Relaxed crystal structures

CeHf7O16 (P1), relaxed in r2SCAN+rVV10:
{"group": "P1", "cell": {"a": 7.156, "b": 7.243, "c": 7.302, "alpha": 60.4, "beta": 60.81, "gamma": 89.72}, "sites": [["Ce", "1a", 0.0026, 0.0022, -0.0026], ["Hf", "1a", 0.0264, 0.5433, 0.9472], ["Hf", "1a", 0.0471, 0.0259, 0.4452], ["Hf", "1a", 0.4942, 0.0058, 0.5092], ["Hf", "1a", 0.5097, 0.4936, 0.0089], ["Hf", "1a", 0.5221, 0.0415, 0.9446], ["Hf", "1a", 0.5371, 0.5184, 0.449], ["Hf", "1a", 0.9916, 0.5158, 0.5092], ["O", "1a", -0.0011, 0.339, 0.8359], ["O", "1a", 0.1253, 0.8951, 0.7329], ["O", "1a", 0.173, 0.8723, 0.2242], ["O", "1a", 0.178, 0.3559, 0.1144], ["O", "1a", 0.3058, 0.4788, 0.3548], ["O", "1a", 0.3693, 0.676, 0.6156], ["O", "1a", 0.4003, 0.1698, 0.6983], ["O", "1a", 0.4086, 0.1159, 0.2406], ["O", "1a", 0.4862, 0.8099, 0.8522], ["O", "1a", 0.6165, 0.3995, 0.7465], ["O", "1a", 0.6567, 0.8416, 0.1263], ["O", "1a", 0.672, 0.3856, 0.2038], ["O", "1a", 0.8143, 0.0051, 0.351], ["O", "1a", 0.8715, 0.1703, 0.6335], ["O", "1a", 0.8744, 0.6767, 0.7104], ["O", "1a", 0.898, 0.6036, 0.2518]]}

La2Pd2O7 (Fd-3m), relaxed in r2SCAN+rVV10:
{"group": "Fd-3m", "origin": 2, "cell": {"a": 10.478}, "sites": [["La", "16c", 0, 0, 0], ["Pd", "16d", 0.5, 0.5, 0.5], ["O", "8a", 0.125, 0.125, 0.125], ["O", "48f", 0.4199, 0.125, 0.125]]}

NaCaTiTaO6 (Pc), relaxed in r2SCAN+rVV10:
{"group": "Pc", "cell": {"a": 5.384, "b": 5.482, "c": 9.369, "beta": 124.99}, "sites": [["Na", "2a", 0, 0.2238, 0], ["Ca", "2a", 0.4852, 0.2979, 0.4994], ["Ti", "2a", 0.2407, 0.246, 0.7514], ["Ta", "2a", 0.7407, 0.242, 0.249], ["O", "2a", 0.0021, 0.4638, 0.7875], ["O", "2a", 0.0887, 0.0419, 0.2923], ["O", "2a", 0.4245, 0.4629, 0.2135], ["O", "2a", 0.5018, 0.048, 0.7079], ["O", "2a", 0.5692, 0.2682, 0.9985], ["O", "2a", 0.9197, 0.2318, 0.5018]]}

ZnHPO4·H2O (P-1), relaxed in r2SCAN+rVV10:
{"group": "P-1", "cell": {"a": 6.389, "b": 7.648, "c": 12.286, "alpha": 72.59, "beta": 80.38, "gamma": 81.11}, "sites": [["Zn", "2i", 0.0043, 0.0542, 0.3016], ["Zn", "2i", 0.1413, 0.675, 0.9471], ["Zn", "2i", 0.3476, 0.8828, 0.0905], ["H", "2i", -0.0008, 0.79, 0.5286], ["H", "2i", 0.1802, 0.2867, 0.369], ["H", "2i", 0.1783, 0.5235, 0.7758], ["H", "2i", 0.2752, 1.0151, 0.5128], ["H", "2i", 0.3019, 0.2954, 0.6953], ["H", "2i", 0.3436, 0.6678, 0.7527], ["H", "2i", 0.3611, 0.4076, 0.4971], ["H", "2i", 0.3779, 0.0602, 0.6045], ["H", "2i", 0.3511, 0.4996, 0.2106], ["P", "2i", 0.1501, 0.1362, 0.8652], ["P", "2i", 0.3141, 0.6798, 0.3656], ["P", "2i", 0.3444, 0.287, 0.1132], ["O", "2i", 0.0624, 0.8115, 0.0675], ["O", "2i", 0.0968, 0.1832, 0.4043], ["O", "2i", 0.1408, 0.9708, 0.822], ["O", "2i", 0.1216, 0.8083, 0.3966], ["O", "2i", 0.1616, 0.4058, 0.0496], ["O", "2i", 0.1809, 0.3118, 0.7589], ["O", "2i", 0.1947, 0.6468, 0.7816], ["O", "2i", 0.2715, 0.4758, 0.4345], ["O", "2i", 0.3019, 0.9668, 0.5928], ["O", "2i", 0.2814, 0.0925, 0.1758], ["O", "2i", 0.3321, 0.0994, 0.9379], ["O", "2i", 0.3416, 0.6841, 0.2387], ["O", "2i", 0.3719, 0.3632, 0.2165], ["O", "2i", 0.4446, 0.7102, 0.966], ["O", "2i", 0.4796, 0.2797, 0.6019]]}

ZnHPO4·H2O (P-1), relaxed in r2SCAN+rVV10:
{"group": "P-1", "cell": {"a": 4.945, "b": 5.517, "c": 8.483, "alpha": 76.22, "beta": 85.78, "gamma": 120.66}, "sites": [["Zn", "2i", 0.6822, 0.3328, 0.1703], ["P", "2i", 0.8776, 0.8804, 0.2909], ["O", "2i", 0.2114, 1.0805, 0.1694], ["O", "2i", 0.7459, 0.0624, 0.3309], ["O", "2i", 0.6461, 0.6458, 0.2173], ["O", "2i", 0.8932, 0.6945, 0.457], ["O", "2i", 0.7831, 0.3291, 0.9287], ["H", "2i", 1.0642, 0.794, 0.5145], ["H", "2i", 0.6306, 0.3529, 0.8639], ["H", "2i", 0.7705, 0.1502, 0.9116]]}

ZnHPO4·H2O (P1), relaxed in r2SCAN+rVV10:
{"group": "P1", "cell": {"a": 6.017, "b": 5.077, "c": 5.135, "alpha": 49.21, "beta": 124.83, "gamma": 127.35}, "sites": [["Zn", "1a", 0.628, 0.372, 0.8844], ["P", "1a", 0.0538, 1.0761, 0.0305], ["O", "1a", 0.2105, 0.2006, -0.2012], ["O", "1a", -0.0288, 0.3893, -0.1029], ["O", "1a", 0.7844, 0.7117, 0.0633], ["O", "1a", 0.273, 0.998, 0.4234], ["O", "1a", 0.5479, 0.7557, 0.3132], ["H", "1a", 0.1659, 0.7831, 0.6063], ["H", "1a", 0.6159, 0.6909, 0.2292], ["H", "1a", 0.3354, 0.6428, 0.2356]]}

ZnHPO4·H2O (P1), relaxed in r2SCAN+rVV10:
{"group": "P1", "cell": {"a": 5.799, "b": 5.011, "c": 6.333, "alpha": 46.73, "beta": 111.47, "gamma": 126.8}, "sites": [["Zn", "1a", 0.628, 0.372, 0.8844], ["P", "1a", 0.024, 0.1623, 0.8866], ["O", "1a", 0.2583, 0.0569, 0.0775], ["O", "1a", 0.8368, 0.0783, 0.0663], ["O", "1a", 0.8552, 0.9401, 0.7537], ["O", "1a", 0.1756, 0.6607, 0.6239], ["O", "1a", 0.4863, 0.4103, 0.5334], ["H", "1a", 0.1966, 0.759, 0.4276], ["H", "1a", 0.628, 0.6281, 0.3647], ["H", "1a", 0.3722, 0.1393, 0.5668]]}

Ca2Al3O6F (P-1), relaxed in r2SCAN+rVV10:
{"group": "P-1", "cell": {"a": 6.945, "b": 10.183, "c": 10.2, "alpha": 114.53, "beta": 103.31, "gamma": 103.39}, "sites": [["Ca", "2i", 0.1639, 0.367, 0.4015], ["Ca", "2i", 0.1912, 0.9718, 0.3299], ["Ca", "2i", 0.2172, 0.001, 0.9905], ["Ca", "2i", 0.2395, 0.4011, 0.0297], ["Al", "2i", 0.004, 0.4531, 0.7627], ["Al", "2i", 0.2339, 0.2307, 0.6907], ["Al", "2i", 0.338, 0.6746, 0.7256], ["Al", "2i", 0.3326, 0.9464, 0.6781], ["Al", "2i", 0.3953, 0.7301, 0.0482], ["Al", "2i", 0.4482, 0.6939, 0.4532], ["O", "2i", 0.027, 0.2804, 0.7438], ["O", "2i", 0.1097, 0.5075, 0.6459], ["O", "2i", 0.1381, 0.5926, 0.9585], ["O", "2i", 0.1585, 0.0385, 0.6519], ["O", "2i", 0.2285, 0.8198, 0.743], ["O", "2i", 0.2501, 0.5372, 0.2808], ["O", "2i", 0.2887, 0.2487, 0.5393], ["O", "2i", 0.4013, 0.8663, 0.5172], ["O", "2i", 0.416, 0.9209, 0.1677], ["O", "2i", 0.453, 0.6281, 0.5869], ["O", "2i", 0.4573, 0.3488, 0.863], ["O", "2i", 0.4866, 0.2594, 0.0864], ["F", "2i", 0.0327, 0.1543, 0.9559], ["F", "2i", 0.1399, 0.1298, 0.2096]]}

Ca4PdO6 (R-3c), relaxed in r2SCAN+rVV10:
{"group": "R-3c", "cell": {"a": 9.238, "c": 11.158}, "sites": [["Ca", "6a", 0, 0, 0.25], ["Ca", "18e", 0.3669, 0, 0.25], ["Pd", "6b", 0, 0, 0], ["O", "36f", 0.192, 0.0327, 0.1044]]}
